Relaxed point defects in Cd2Nb2O7 (Fd-3m)

Each is one defect in a periodic cell, named by the atoms that it adds and removes. Nearby atoms may have rearranged, and its site needn't be the most stable one. Unless it was free, the lattice is the bulk crystal's, which may come from another functional.

One O vacancy (Cd16Nb16O55), relaxed in r2SCAN:
87
Lattice="0 10.3888 0 -10.3888 0 0 0 0 10.3888" pbc="T T T"
Nb -5.194 0 0
Cd 0.001 0.001 0.001
Cd -7.792 2.597 0.001
Nb -2.597 2.598 0
Nb 0 5.195 0
Nb -7.791 7.791 0
O -1.295 3.892 0.712
O -6.497 9.094 0.712
O -5.915 1.299 1.299
O -1.877 1.299 1.299
O -3.896 3.305 1.299
O -9.09 4.474 1.299
O -7.084 6.493 1.299
O -3.896 6.493 1.299
O -0.708 6.493 1.299
O -9.09 8.512 1.299
O -3.896 9.681 1.299
O -6.497 3.892 1.885
O -1.295 9.094 1.885
Cd -7.792 0.001 2.597
Nb -2.597 0 2.598
Nb -5.194 2.598 2.598
Cd 0.001 2.597 2.597
Nb -7.791 5.195 2.598
Cd -2.599 5.197 2.6
Cd -5.192 7.789 2.6
Nb 0 7.791 2.598
O -3.896 1.299 3.305
O -9.09 6.493 3.305
O -1.295 0.712 3.892
O -6.497 1.885 3.892
O -8.503 3.892 3.892
O -4.488 3.896 3.896
O -1.31 3.907 3.907
O -6.493 5.901 3.896
O -1.298 7.085 3.896
O -9.677 9.094 3.892
O -6.482 9.079 3.907
O -3.304 9.09 3.896
O -9.09 1.299 4.474
O -3.896 6.493 4.485
Nb 0 0 5.195
Nb -7.791 2.598 5.195
Cd -2.599 2.6 5.197
Nb -5.194 5.195 5.195
Cd -0.003 5.197 5.197
Cd -7.789 7.789 5.197
Nb -2.598 7.791 5.195
Cd -5.192 10.386 5.197
O -6.493 3.896 5.901
O -1.298 9.09 5.901
O -7.084 1.299 6.493
O -3.896 1.299 6.493
O -0.708 1.299 6.493
O -9.09 3.305 6.493
O -3.896 4.485 6.493
O -9.09 6.493 6.493
O -5.904 6.493 6.493
O -1.887 6.493 6.493
O -3.896 8.501 6.493
O -9.09 9.681 6.493
O -1.298 3.896 7.085
O -6.493 9.09 7.085
Nb -7.791 0 7.791
Cd -5.192 2.6 7.789
Nb 0 2.598 7.791
Cd -7.789 5.197 7.789
Nb -2.598 5.195 7.791
Nb -5.194 7.791 7.791
Cd -0.003 7.789 7.789
Cd -2.599 10.386 7.789
O -9.09 1.299 8.512
O -3.896 6.493 8.501
O -6.497 0.712 9.094
O -1.295 1.885 9.094
O -9.677 3.892 9.094
O -6.482 3.907 9.079
O -3.304 3.896 9.09
O -1.298 5.901 9.09
O -6.493 7.085 9.09
O -8.503 9.094 9.094
O -4.488 9.09 9.09
O -1.31 9.079 9.079
O -3.896 1.299 9.681
O -9.09 6.493 9.681
Cd -5.192 5.197 10.386
Cd -2.599 7.789 10.386
